Relaxed point defects in SiV4Mn2Co (R-3m)

Each is one defect in a periodic cell, named by the atoms that it adds and removes. Nearby atoms may have rearranged, and its site needn't be the most stable one. Unless it was free, the lattice is the bulk crystal's, which may come from another functional.

One V vacancy (Co7Mn14Si7V27, net moment 2.6 μB), relaxed in r2SCAN:
55
Lattice="-2.0945 -6.0462 6.861 -6.2834 -1.2092 -6.861 4.1889 -4.837 -6.861" pbc="T T T"
Mn -2.086 -6.172 -11.155
V -2.088 -8.429 -9.519
V -4.135 -4.861 -9.505
V -0.029 -4.866 -9.499
Mn -2.086 -6.06 -8.44
V -4.183 -7.266 -7.753
V 0.012 -7.258 -7.753
V -2.088 -3.63 -7.762
Si -2.088 -8.467 -6.863
Si 0.025 -4.852 -6.851
Si -4.171 -4.844 -6.875
V -4.181 -9.695 -5.912
V 2.164 -6.06 -5.89
V -2.087 -6.047 -5.926
V -4.246 -2.433 -5.893
Mn -2.028 -10.866 -5.234
Mn -4.191 -7.259 -5.22
Mn 0.018 -7.254 -5.208
Mn -2.099 -3.62 -5.215
Mn 2.043 -3.609 -5.237
V -4.231 -4.817 -4.257
V -2.076 -8.464 -4.246
V 0.002 -4.833 -4.239
Co -4.172 -9.715 -3.435
Co 0.02 -9.658 -3.438
Co -6.274 -6.053 -3.426
Co 2.07 -6.055 -3.4
Co -2.116 -6.04 -3.436
Co -4.147 -2.43 -3.403
Co 0.014 -2.426 -3.389
V -4.178 -7.279 -2.62
V 0.003 -7.255 -2.605
V -2.083 -3.638 -2.616
Mn -6.287 -8.456 -1.629
Mn -2.093 -8.477 -1.642
Mn 2.097 -8.47 -1.627
Mn -4.173 -4.831 -1.637
Mn 0.024 -4.832 -1.625
Mn -2.083 -1.224 -1.618
V -0.011 -9.673 -0.922
V -2.088 -6.054 -0.912
V -6.263 -6.036 -0.915
V 0.017 -2.431 -0.884
Si -4.208 -7.271 0.014
Si 0.011 -7.245 0.022
Si -2.085 -3.628 -0.007
V -2.098 -8.465 0.908
V -4.167 -4.837 0.915
V 0.011 -4.789 0.945
Mn -2.075 -6.047 1.635
V -4.172 -7.257 2.622
V 0 -7.257 2.621
V -2.039 -3.603 2.607
V -2.092 -6.043 4.237
Si -2.088 -6.027 6.827

One Mn vacancy (Co7Mn13Si7V28, net moment 8.5 μB), relaxed in r2SCAN:
55
Lattice="-2.0945 -6.0462 6.861 -6.2834 -1.2092 -6.861 4.1889 -4.837 -6.861" pbc="T T T"
Si -2.096 -6.045 -13.66
V -2.096 -6.045 -10.639
V -2.098 -8.409 -9.51
V -4.142 -4.861 -9.51
V -0.048 -4.864 -9.51
V -3.636 -6.935 -8.131
V -0.555 -6.933 -8.131
V -2.097 -4.266 -8.131
Si -2.09 -8.504 -6.888
Si -4.229 -4.82 -6.888
Si 0.031 -4.81 -6.888
V -4.186 -9.663 -6.023
V -2.096 -6.045 -5.98
V 2.083 -6.046 -6.023
V -4.185 -2.425 -6.023
Mn -2.115 -10.88 -5.323
Mn -0.009 -7.254 -5.328
Mn -4.187 -7.247 -5.328
Mn -6.274 -3.61 -5.323
Mn -2.092 -3.633 -5.328
Mn 2.101 -3.644 -5.323
V -2.066 -8.488 -4.29
V -4.227 -4.849 -4.29
V 0.005 -4.797 -4.29
Co -4.191 -9.605 -3.564
Co 2.035 -6.079 -3.564
Co -4.132 -2.45 -3.564
Co -0.007 -9.688 -3.491
Co -6.295 -6.032 -3.491
Co -2.096 -6.045 -3.494
Co 0.015 -2.414 -3.491
V -4.183 -7.281 -2.684
V 0.018 -7.234 -2.684
V -2.123 -3.619 -2.684
Mn -6.256 -8.462 -1.706
Mn -2.123 -8.457 -1.688
Mn 2.078 -8.439 -1.706
Mn 0.006 -4.862 -1.688
Mn -4.172 -4.816 -1.688
Mn -2.109 -1.233 -1.706
V 0.009 -9.655 -0.997
V -6.275 -6.062 -0.997
V -2.096 -6.045 -0.961
V -0.022 -2.417 -0.997
Si -4.183 -7.395 -0.124
Si 0.116 -7.177 -0.124
Si -2.222 -3.562 -0.124
V -2.066 -8.449 0.834
V -4.194 -4.869 0.834
V -0.029 -4.816 0.834
Mn -2.096 -6.045 1.598
V -0.018 -7.263 2.541
V -4.19 -7.235 2.541
V -2.08 -3.636 2.541
V -2.096 -6.045 4.221

One Co vacancy (Co6Mn14Si7V28, net moment 10.2 μB), relaxed in r2SCAN:
55
Lattice="-2.0945 -6.0462 6.861 -6.2834 -1.2092 -6.861 4.1889 -4.837 -6.861" pbc="T T T"
V -2.094 -6.046 -11.098
V -2.096 -8.463 -9.472
V -4.187 -4.837 -9.472
V -0.001 -4.839 -9.472
Mn -2.094 -6.046 -8.455
V -4.189 -7.26 -7.771
V 0.003 -7.253 -7.771
V -2.098 -3.626 -7.771
Si -2.09 -8.454 -6.852
Si -4.181 -4.846 -6.852
Si -0.011 -4.839 -6.852
V -4.196 -9.673 -5.951
V 2.097 -6.052 -5.951
V -4.185 -2.413 -5.951
V -2.094 -6.046 -5.875
Mn -2.102 -10.871 -5.211
Mn -4.215 -7.266 -5.242
Mn 0.022 -7.273 -5.242
Mn -6.269 -3.628 -5.211
Mn -2.09 -3.6 -5.242
Mn 2.087 -3.64 -5.211
V -2.097 -8.451 -4.229
V -4.176 -4.842 -4.229
V -0.011 -4.846 -4.229
Co -4.188 -9.665 -3.431
Co -0.008 -9.668 -3.43
Co -6.275 -6.042 -3.43
Co 2.086 -6.05 -3.431
Co -4.181 -2.424 -3.431
Co -0.001 -2.428 -3.43
V -0.013 -7.251 -2.632
V -4.178 -7.246 -2.632
V -2.092 -3.642 -2.632
Mn -6.276 -8.452 -1.65
Mn -2.099 -8.493 -1.619
Mn 2.08 -8.464 -1.65
Mn -4.211 -4.819 -1.619
Mn 0.026 -4.827 -1.619
Mn -2.087 -1.222 -1.65
V -2.094 -6.046 -0.986
V -0.004 -9.679 -0.91
V -6.286 -6.04 -0.91
V 0.007 -2.419 -0.91
Si -4.177 -7.253 -0.009
Si -0.007 -7.247 -0.009
Si -2.098 -3.639 -0.009
Si 0 0 0
V -2.091 -8.466 0.91
V -4.192 -4.839 0.91
V 0 -4.833 0.91
Mn -2.094 -6.046 1.594
V -4.188 -7.254 2.611
V -0.002 -7.255 2.611
V -2.093 -3.63 2.611
V -2.094 -6.046 4.237

One Si vacancy (Co7Mn14Si6V28, net moment 7.3 μB), relaxed in r2SCAN:
55
Lattice="-2.0945 -6.0462 6.861 -6.2834 -1.2092 -6.861 4.1889 -4.837 -6.861" pbc="T T T"
V -2.094 -6.046 -11.114
V -2.099 -8.472 -9.472
V -4.193 -4.829 -9.472
V 0.009 -4.838 -9.472
Mn -2.094 -6.046 -8.515
V -0.007 -7.261 -7.774
V -4.19 -7.247 -7.774
V -2.086 -3.631 -7.774
Si -2.108 -8.483 -6.855
Si -4.198 -4.817 -6.855
Si 0.022 -4.839 -6.855
V -4.191 -9.754 -5.968
V -2.094 -6.046 -5.953
V 2.165 -6.008 -5.968
V -4.257 -2.376 -5.968
Mn -2.043 -10.84 -5.173
Mn -4.187 -7.295 -5.233
Mn 0.033 -7.234 -5.233
Mn -6.272 -3.694 -5.173
Mn -2.129 -3.609 -5.233
Mn 2.031 -3.605 -5.173
V -2.096 -8.464 -4.247
V -4.188 -4.836 -4.247
V 0 -4.839 -4.247
Co -4.183 -9.686 -3.452
Co 2.102 -6.035 -3.452
Co -4.202 -2.418 -3.452
Co 0.013 -9.675 -3.409
Co -6.29 -6.057 -3.409
Co -2.094 -6.046 -3.43
Co -0.006 -2.407 -3.409
V -4.189 -7.254 -2.614
V -0.001 -7.256 -2.614
V -2.093 -3.628 -2.614
Mn -6.22 -8.488 -1.687
Mn 2.083 -8.398 -1.687
Mn -2.146 -1.253 -1.687
Mn -2.06 -8.483 -1.628
Mn -4.222 -4.858 -1.628
Mn -0.001 -4.798 -1.628
V 0.068 -9.716 -0.893
V -6.354 -6.084 -0.893
V -2.094 -6.046 -0.908
V 0.002 -2.338 -0.893
Si -4.211 -7.253 -0.006
Si 0.009 -7.276 -0.006
Si -2.081 -3.61 -0.006
V -2.103 -8.462 0.913
V -4.182 -4.831 0.913
V 0.002 -4.846 0.913
Mn -2.094 -6.046 1.655
V -4.198 -7.255 2.611
V 0.004 -7.263 2.611
V -2.09 -3.621 2.611
V -2.094 -6.046 4.253
